Relaxed surfaces of HfTi4N5 (I4/mmm)

Miller indices refer to the conventional cell with roughly a = 3.0 Å, c = 21.4 Å. A slab's termination, or an adsorbate's site, needn't be the most stable one. Unless it was free, the lattice is the bulk crystal's, which may come from another functional.

A (001) slab (1 Hf, 5 N and 4 Ti atoms), relaxed in RPBE with the first 4 atoms held:
10
Lattice="3.0788 0 0 0 3.0788 0 0 0 23.6363" pbc="T T F"
N 0 0 6.15
Hf 1.539 1.539 6.381
N 1.539 1.539 8.495
Ti 0 0 8.558
N 0 0 10.636
Ti 1.539 1.539 10.621
Ti 0 0 12.756
N 1.539 1.539 12.754
Ti 1.539 1.539 14.754
N 0 0 14.921

A (001) slab with H added as an adsorbate (1 H, 4 Hf, 20 N and 16 Ti atoms), relaxed in RPBE with the first 24 atoms held:
41
Lattice="6.1575 0 0 0 6.1575 0 0 0 23.6363" pbc="T T F"
N 0 0 6.216
N 3.079 0 6.216
N 0 3.079 6.216
N 3.079 3.079 6.216
Ti 1.539 1.539 6.384
Ti 4.618 1.539 6.384
Ti 1.539 4.618 6.384
Ti 4.618 4.618 6.384
Ti 0 0 8.383
Ti 3.079 0 8.383
N 1.539 1.539 8.383
N 4.618 1.539 8.383
Ti 0 3.079 8.383
Ti 3.079 3.079 8.383
N 1.539 4.618 8.383
N 4.618 4.618 8.383
N 0 0 10.503
N 3.079 0 10.503
Ti 1.539 1.539 10.513
Ti 4.618 1.539 10.513
N 0 3.079 10.503
N 3.079 3.079 10.503
Ti 1.539 4.618 10.513
Ti 4.618 4.618 10.513
Ti 0.054 0.054 12.588
Ti 3.025 0.054 12.588
N 4.618 1.539 12.648
Ti 0.054 3.025 12.588
Ti 3.025 3.025 12.588
N 1.539 4.618 12.648
N 4.618 4.618 12.64
N 1.539 1.539 12.661
Hf 4.618 4.618 14.717
Hf 4.618 1.539 14.764
Hf 1.539 4.618 14.764
N 3.087 3.087 14.932
N 6.149 3.087 14.932
N 3.087 6.149 14.932
N 6.149 6.149 14.932
Hf 1.539 1.539 15.093
H 1.539 1.539 17

A (001) slab with H added as an adsorbate (1 H, 4 Hf, 20 N and 16 Ti atoms), relaxed in RPBE with the first 24 atoms held:
41
Lattice="6.1575 0 0 0 6.1575 0 0 0 23.6363" pbc="T T F"
N 0 0 6.216
N 3.079 0 6.216
N 0 3.079 6.216
N 3.079 3.079 6.216
Ti 1.539 1.539 6.384
Ti 4.618 1.539 6.384
Ti 1.539 4.618 6.384
Ti 4.618 4.618 6.384
Ti 0 0 8.383
Ti 3.079 0 8.383
N 1.539 1.539 8.383
N 4.618 1.539 8.383
Ti 0 3.079 8.383
Ti 3.079 3.079 8.383
N 1.539 4.618 8.383
N 4.618 4.618 8.383
N 0 0 10.503
N 3.079 0 10.503
Ti 1.539 1.539 10.513
Ti 4.618 1.539 10.513
N 0 3.079 10.503
N 3.079 3.079 10.503
Ti 1.539 4.618 10.513
Ti 4.618 4.618 10.513
Ti 0.055 0 12.585
Ti 3.024 0 12.585
N 4.618 1.545 12.623
Ti 0.066 3.079 12.586
Ti 3.013 3.079 12.586
N 4.618 4.613 12.623
N 1.539 1.545 12.703
N 1.539 4.613 12.703
Hf 4.618 1.554 14.71
Hf 4.618 4.603 14.71
N 3.138 0 14.767
N 6.098 0 14.767
Hf 1.539 1.494 14.944
Hf 1.539 4.664 14.944
N 0.005 3.079 15.032
N 3.074 3.079 15.032
H 1.539 0 16.577

A (110) slab (4 Hf, 20 N and 16 Ti atoms), relaxed in RPBE:
40
Lattice="4.354 0 0 -2.177 10.8777 0 0 0 21.5311" pbc="T T F"
N 2.177 0 7.369
Hf 0 0 7.485
N 0 2.25 7.479
N 2.177 4.381 7.518
N 0 6.497 7.518
N 2.177 8.627 7.479
Ti 2.177 2.33 7.673
Ti 0 4.397 7.704
Ti 2.177 6.481 7.704
Ti 0 8.548 7.673
N 0 0 9.581
Hf 2.177 0 9.676
N 2.177 2.226 9.662
Ti 0 2.259 9.749
Ti 2.177 4.341 9.743
N 0 4.383 9.673
Ti 0 6.537 9.743
N 2.177 6.495 9.673
Ti 2.177 8.619 9.749
N 0 8.652 9.662
Ti 2.177 2.259 11.782
Ti 0 4.341 11.788
Ti 2.177 6.537 11.788
Ti 0 8.619 11.782
Hf 0 0 11.855
N 0 2.226 11.869
N 2.177 4.383 11.858
N 0 6.495 11.858
N 2.177 8.652 11.869
N 2.177 0 11.95
Ti 2.177 4.397 13.827
Ti 0 6.481 13.827
Ti 0 2.33 13.858
Ti 2.177 8.548 13.858
Hf 2.177 0 14.046
N 0 4.381 14.013
N 2.177 6.497 14.013
N 2.177 2.25 14.052
N 0 8.627 14.052
N 0 0 14.162

A (110) slab with H added as an adsorbate (1 H, 8 Hf, 40 N and 32 Ti atoms), relaxed in RPBE with the first 40 atoms held:
81
Lattice="8.7081 0 0 -2.177 10.8777 0 0 0 21.5311" pbc="T T F"
N 2.177 0 6.119
N 6.531 0 6.119
Hf 0 0 6.235
Hf 4.354 0 6.235
N 0 2.25 6.229
N 4.354 2.25 6.229
N 2.177 8.627 6.229
N 6.531 8.627 6.229
N 2.177 4.381 6.268
N 6.531 4.381 6.268
N 0 6.497 6.268
N 4.354 6.497 6.268
Ti 2.177 2.33 6.423
Ti 6.531 2.33 6.423
Ti 0 8.548 6.423
Ti 4.354 8.548 6.423
Ti 0 4.397 6.454
Ti 4.354 4.397 6.454
Ti 2.177 6.481 6.454
Ti 6.531 6.481 6.454
N 0 0 8.331
N 4.354 0 8.331
Hf 2.177 0 8.426
Hf 6.531 0 8.426
N 2.177 2.226 8.412
N 6.531 2.226 8.412
N 0 4.383 8.423
N 4.354 4.383 8.423
N 2.177 6.495 8.423
N 6.531 6.495 8.423
N 0 8.652 8.412
N 4.354 8.652 8.412
Ti 0 2.259 8.499
Ti 4.354 2.259 8.499
Ti 2.177 4.341 8.493
Ti 6.531 4.341 8.493
Ti 0 6.537 8.493
Ti 4.354 6.537 8.493
Ti 2.177 8.619 8.499
Ti 6.531 8.619 8.499
Ti 2.178 2.223 10.549
Ti 6.53 2.253 10.535
Ti 0.002 4.339 10.529
Ti 4.352 4.339 10.533
Ti 2.175 6.539 10.529
Ti 6.533 6.538 10.533
Ti 4.355 8.624 10.535
Ti -0.001 8.654 10.549
Hf 0.037 -0.001 10.617
Hf 4.317 0.001 10.617
N 0.001 2.224 10.625
N 4.353 2.225 10.625
N 2.177 4.375 10.608
N 6.532 4.38 10.608
N 0 6.503 10.608
N 4.353 6.498 10.608
N 2.176 8.654 10.625
N 6.532 8.653 10.625
N 2.177 0 10.691
N 6.531 0 10.711
Ti 0.01 2.333 12.611
Ti 4.344 2.334 12.612
Ti 2.178 4.402 12.572
Ti 6.531 4.397 12.575
Ti -0.001 6.475 12.572
Ti 4.354 6.48 12.575
Ti 2.167 8.544 12.611
Ti 6.541 8.544 12.612
Hf 6.531 0 12.797
N 2.178 2.248 12.785
N 6.532 2.247 12.801
N 0.002 4.38 12.755
N 4.353 4.381 12.758
N 2.175 6.498 12.755
N 6.532 6.496 12.758
N -0.001 8.63 12.785
N 4.353 8.63 12.801
N 4.355 0.001 12.86
N 8.707 -0.001 12.86
Hf 2.177 0 13.111
H 2.177 0 15.017

A (110) slab with H added as an adsorbate (1 H, 8 Hf, 40 N and 32 Ti atoms), relaxed in RPBE with the first 40 atoms held:
81
Lattice="8.7081 0 0 -2.177 10.8777 0 0 0 21.5311" pbc="T T F"
N 2.177 0 6.119
N 6.531 0 6.119
Hf 0 0 6.235
Hf 4.354 0 6.235
N 0 2.25 6.229
N 4.354 2.25 6.229
N 2.177 8.627 6.229
N 6.531 8.627 6.229
N 2.177 4.381 6.268
N 6.531 4.381 6.268
N 0 6.497 6.268
N 4.354 6.497 6.268
Ti 2.177 2.33 6.423
Ti 6.531 2.33 6.423
Ti 0 8.548 6.423
Ti 4.354 8.548 6.423
Ti 0 4.397 6.454
Ti 4.354 4.397 6.454
Ti 2.177 6.481 6.454
Ti 6.531 6.481 6.454
N 0 0 8.331
N 4.354 0 8.331
Hf 2.177 0 8.426
Hf 6.531 0 8.426
N 2.177 2.226 8.412
N 6.531 2.226 8.412
N 0 4.383 8.423
N 4.354 4.383 8.423
N 2.177 6.495 8.423
N 6.531 6.495 8.423
N 0 8.652 8.412
N 4.354 8.652 8.412
Ti 0 2.259 8.499
Ti 4.354 2.259 8.499
Ti 2.177 4.341 8.493
Ti 6.531 4.341 8.493
Ti 0 6.537 8.493
Ti 4.354 6.537 8.493
Ti 2.177 8.619 8.499
Ti 6.531 8.619 8.499
Ti 2.178 2.253 10.532
Ti 6.531 2.256 10.531
Ti 0.001 4.34 10.532
Ti 4.353 4.341 10.526
Ti 6.533 6.54 10.531
Ti 2.175 6.568 10.528
Ti 0.047 8.615 10.543
Ti 4.306 8.616 10.543
N 0 2.224 10.62
N 4.354 2.221 10.62
N 2.178 4.387 10.604
N 6.53 4.382 10.606
N 0.001 6.496 10.613
N 4.352 6.497 10.613
N 2.177 8.654 10.635
N 6.531 8.651 10.619
Hf -2.177 10.873 10.604
Hf 2.177 10.852 10.614
N 0 10.872 10.707
N 4.354 10.876 10.706
Ti 0.008 2.332 12.604
Ti 4.346 2.326 12.597
Ti 2.181 4.397 12.566
Ti 6.527 4.397 12.573
Ti -0.018 6.476 12.582
Ti 4.371 6.475 12.581
Ti 6.528 8.548 12.599
N 6.535 2.25 12.798
N 2.174 2.25 12.797
N -0.001 4.375 12.754
N 4.355 4.381 12.756
N 2.176 6.482 12.757
N 6.531 6.492 12.76
Ti 2.18 8.501 12.833
N -0.019 8.625 12.768
N 4.371 8.627 12.767
Hf 0.003 10.871 12.807
Hf 4.352 10.875 12.807
N 4.354 0.074 12.863
N 6.531 10.872 12.905
H 2.177 8.652 14.616
